Relaxed structures from a DFT study of HF adsorbed on Si/Ti-terminated C54-TiSi2(131) (axes a < b < c)

They can include metastable forms and reference structures, such as a clean host or a free molecule. Learned potentials proposed many of the starting structures, and made any amorphous part.

A slab (FHSi48Ti24), relaxed in rev-vdW-DF2 with the first 36 atoms held:
74
Lattice="11.2998 0 0 -0.3276 9.7828 0 0 0 22.5" pbc="T T F"
Ti 2.534 0.134 6.02
Si -0.004 1.211 6
Si 8.731 2.317 6.04
Ti 6.192 3.394 6.02
Si 3.653 4.472 6
Si 1.088 5.578 6.04
Ti 9.849 6.655 6.02
Si 7.311 7.733 6
Si 4.746 8.839 6.04
Si 6.667 0.95 6.576
Si 4.103 2.057 6.615
Ti 1.564 3.134 6.596
Si 10.325 4.211 6.576
Si 7.76 5.317 6.615
Ti 5.221 6.395 6.596
Si 2.682 7.472 6.576
Si 0.117 8.578 6.615
Ti 8.879 9.656 6.596
Si 4.083 0.167 8.302
Si 1.518 1.274 8.342
Ti 10.279 2.351 8.322
Si 7.74 3.428 8.302
Si 5.175 4.535 8.342
Ti 2.636 5.612 8.322
Si 0.098 6.689 8.302
Si 8.832 7.796 8.342
Ti 6.294 8.873 8.322
Si 8.189 1.013 8.918
Ti 5.651 2.09 8.898
Si 3.112 3.168 8.878
Si 0.547 4.274 8.918
Ti 9.308 5.351 8.898
Si 6.769 6.428 8.878
Si 4.204 7.535 8.918
Ti 1.666 8.612 8.898
Si 10.427 9.69 8.878
Si 0.517 2.393 10.626
Si 4.17 5.649 10.613
Si 7.829 8.911 10.623
Si 5.602 0.26 10.68
Ti 3.049 1.33 10.678
Si 9.26 3.518 10.683
Ti 6.704 4.588 10.672
Si 1.612 6.781 10.683
Ti 10.357 7.851 10.685
Ti 9.734 1.038 11.197
Si 7.232 2.147 11.191
Ti 2.091 4.302 11.228
Si 10.884 5.406 11.181
Ti 5.744 7.562 11.203
Si 3.243 8.672 11.177
Si 0.953 0.003 11.275
Si 4.613 3.267 11.316
Si 8.261 6.519 11.278
Ti 7.135 0.274 12.888
Si 4.686 1.277 12.884
Ti 10.787 3.539 12.895
Si 8.333 4.531 12.898
Si 5.607 5.712 12.943
Ti 3.145 6.819 12.883
Si 0.686 7.818 12.921
Si 1.979 2.453 12.966
Si 9.28 8.995 12.966
Ti 2.56 0.002 13.446
Ti 9.854 6.525 13.444
Si 11.259 1.043 13.482
Si 8.763 2.082 13.513
Ti 6.218 3.255 13.532
Si 3.547 4.357 13.544
Si 1.065 5.401 13.505
Si 7.267 7.552 13.478
Si 4.77 8.625 13.524
H 4.671 3.624 15.196
F 5.579 3.326 15.573

A slab (FHSi48Ti24), relaxed in rev-vdW-DF2 with the first 36 atoms held:
74
Lattice="11.2998 0 0 -0.3276 9.7828 0 0 0 22.5" pbc="T T F"
Ti 2.534 0.134 6.02
Si -0.004 1.211 6
Si 8.731 2.317 6.04
Ti 6.192 3.394 6.02
Si 3.653 4.472 6
Si 1.088 5.578 6.04
Ti 9.849 6.655 6.02
Si 7.311 7.733 6
Si 4.746 8.839 6.04
Si 6.667 0.95 6.576
Si 4.103 2.057 6.615
Ti 1.564 3.134 6.596
Si 10.325 4.211 6.576
Si 7.76 5.317 6.615
Ti 5.221 6.395 6.596
Si 2.682 7.472 6.576
Si 0.117 8.578 6.615
Ti 8.879 9.656 6.596
Si 4.083 0.167 8.302
Si 1.518 1.274 8.342
Ti 10.279 2.351 8.322
Si 7.74 3.428 8.302
Si 5.175 4.535 8.342
Ti 2.636 5.612 8.322
Si 0.098 6.689 8.302
Si 8.832 7.796 8.342
Ti 6.294 8.873 8.322
Si 8.189 1.013 8.918
Ti 5.651 2.09 8.898
Si 3.112 3.168 8.878
Si 0.547 4.274 8.918
Ti 9.308 5.351 8.898
Si 6.769 6.428 8.878
Si 4.204 7.535 8.918
Ti 1.666 8.612 8.898
Si 10.427 9.69 8.878
Si 0.517 2.387 10.623
Si 4.17 5.656 10.627
Si 7.831 8.91 10.626
Si 5.607 0.26 10.68
Ti 3.045 1.329 10.677
Si 9.26 3.518 10.678
Ti 6.704 4.592 10.678
Si 1.619 6.782 10.683
Ti 10.359 7.851 10.685
Ti 9.733 1.036 11.205
Si 7.221 2.158 11.214
Ti 2.086 4.303 11.199
Si 10.888 5.408 11.179
Ti 5.747 7.565 11.21
Si 3.249 8.67 11.18
Si 4.608 3.268 11.282
Si 8.265 6.517 11.289
Si 0.628 9.781 11.275
Ti 7.143 0.274 12.891
Si 4.681 1.291 12.875
Ti 10.796 3.539 12.885
Si 8.339 4.511 12.894
Ti 3.15 6.812 12.898
Si 0.698 7.804 12.911
Si 1.988 2.476 12.972
Si 5.63 5.732 12.963
Si 9.291 8.99 12.977
Ti 2.561 0.004 13.443
Ti 9.867 6.514 13.444
Si -0.003 1.034 13.475
Si 8.839 2.03 13.534
Ti 6.178 3.284 13.526
Si 3.601 4.319 13.472
Si 1.105 5.368 13.517
Si 7.288 7.564 13.49
Si 4.768 8.639 13.527
H 7.406 2.126 15.122
F 6.655 2.713 15.523

A slab (FHSi48Ti24), relaxed in rev-vdW-DF2 with the first 36 atoms held:
74
Lattice="11.2998 0 0 -0.3276 9.7828 0 0 0 22.5" pbc="T T F"
Ti 2.534 0.134 6.02
Si -0.004 1.211 6
Si 8.731 2.317 6.04
Ti 6.192 3.394 6.02
Si 3.653 4.472 6
Si 1.088 5.578 6.04
Ti 9.849 6.655 6.02
Si 7.311 7.733 6
Si 4.746 8.839 6.04
Si 6.667 0.95 6.576
Si 4.103 2.057 6.615
Ti 1.564 3.134 6.596
Si 10.325 4.211 6.576
Si 7.76 5.317 6.615
Ti 5.221 6.395 6.596
Si 2.682 7.472 6.576
Si 0.117 8.578 6.615
Ti 8.879 9.656 6.596
Si 4.083 0.167 8.302
Si 1.518 1.274 8.342
Ti 10.279 2.351 8.322
Si 7.74 3.428 8.302
Si 5.175 4.535 8.342
Ti 2.636 5.612 8.322
Si 0.098 6.689 8.302
Si 8.832 7.796 8.342
Ti 6.294 8.873 8.322
Si 8.189 1.013 8.918
Ti 5.651 2.09 8.898
Si 3.112 3.168 8.878
Si 0.547 4.274 8.918
Ti 9.308 5.351 8.898
Si 6.769 6.428 8.878
Si 4.204 7.535 8.918
Ti 1.666 8.612 8.898
Si 10.427 9.69 8.878
Si 0.513 2.39 10.628
Si 4.174 5.652 10.63
Si 7.833 8.906 10.619
Si 5.611 0.257 10.677
Ti 3.046 1.337 10.694
Si 9.258 3.518 10.681
Ti 6.704 4.592 10.676
Si 1.62 6.783 10.681
Ti 10.361 7.851 10.682
Ti 9.734 1.037 11.195
Si 7.228 2.15 11.198
Ti 2.084 4.304 11.187
Si 10.888 5.407 11.177
Ti 5.747 7.564 11.213
Si 3.248 8.675 11.177
Si 0.951 0.002 11.279
Si 4.622 3.261 11.299
Si 8.266 6.521 11.285
Ti 7.144 0.271 12.883
Si 4.683 1.285 12.923
Ti 10.787 3.544 12.888
Si 8.341 4.53 12.895
Ti 3.149 6.823 12.894
Si 0.696 7.806 12.908
Si 1.971 2.482 12.977
Si 5.635 5.721 12.969
Si 9.289 8.992 12.964
Ti 2.554 0.009 13.441
Ti 9.869 6.52 13.444
Si 11.261 1.051 13.481
Si 8.77 2.08 13.509
Ti 6.216 3.271 13.523
Si 3.561 4.346 13.458
Si 1.106 5.372 13.512
Si 7.286 7.566 13.489
Si 4.766 8.648 13.523
H 4.972 2.195 15.197
F 5.654 2.779 15.59
